Relaxed surfaces of SrPdLi3 (I4mm)

Miller indices refer to the conventional cell with roughly a = 4.4 Å, c = 12.1 Å. A slab's termination, or an adsorbate's site, needn't be the most stable one. Unless it was free, the lattice is the bulk crystal's, which may come from another functional.

A (001) slab (6 Li, 2 Pd and 2 Sr atoms), relaxed in r2SCAN with the first 5 atoms held:
10
Lattice="4.308 0 0 0 4.308 0 0 0 25.9932" pbc="T T F"
Pd 0 0 10.288
Li 2.154 0 11.943
Li 0 2.154 11.943
Li 2.154 2.154 14.05
Sr 0 0 15.636
Li 0 0 7.54
Sr 2.154 2.154 9.413
Pd 2.154 2.154 16.684
Li 2.154 0 18.286
Li 0 2.154 18.286

A (001) slab (12 Li, 4 Pd and 4 Sr atoms), relaxed in r2SCAN with the first 8 atoms held:
20
Lattice="4.308 0 0 0 8.6161 0 0 0 28.1005" pbc="T T F"
Li 2.154 0 11.943
Li 0 2.154 11.943
Li 2.154 4.308 11.943
Li 0 6.462 11.943
Li 2.154 2.154 14.05
Li 2.154 6.462 14.05
Sr 0 0 15.636
Sr 0 4.308 15.636
Li 0 0 7.453
Sr 2.154 2.184 9.314
Sr 2.154 6.432 9.314
Pd 0 0 10.11
Pd 0 4.308 10.404
Pd 2.154 2.199 16.655
Pd 2.154 6.417 16.655
Li 2.154 0 18.248
Li 0 2.144 18.26
Li 0 6.472 18.26
Li 2.154 4.308 18.373
Li 0 0 20.423

A (105) slab (18 Li, 6 Pd and 6 Sr atoms), relaxed in r2SCAN with the first 10 atoms held:
30
Lattice="4.308 0 0 -2.154 12.5028 0 0 0 27.8072" pbc="T T F"
Pd 0 0.066 12.117
Li 2.154 7.544 12.076
Sr 0 10.205 12.348
Li 0 2.763 12.449
Li 2.154 0.907 13.543
Li 2.154 3.833 14.264
Pd 2.154 8.858 14.305
Sr 0 6.494 14.536
Li 2.154 11.555 14.637
Li 0 9.699 15.731
Li 0 2.727 7.464
Li 0 9.516 8.183
Sr 2.154 5.734 8.672
Li 2.154 11.486 9.705
Li 2.154 8.812 9.767
Pd 0 3.69 9.863
Sr 2.154 1.464 10.158
Pd 0 7.768 10.174
Li 0 5.685 11.382
Li 2.154 4.259 11.509
Li 2.154 0.174 16.346
Pd 2.154 5.177 16.5
Sr 0 2.78 16.652
Li 2.154 7.916 16.891
Li 0 5.903 17.821
Pd 2.154 1.462 18.558
Sr 2.154 11.659 18.748
Li 2.154 4.21 18.957
Li 0 8.535 19.13
Li 0 2.311 20.023
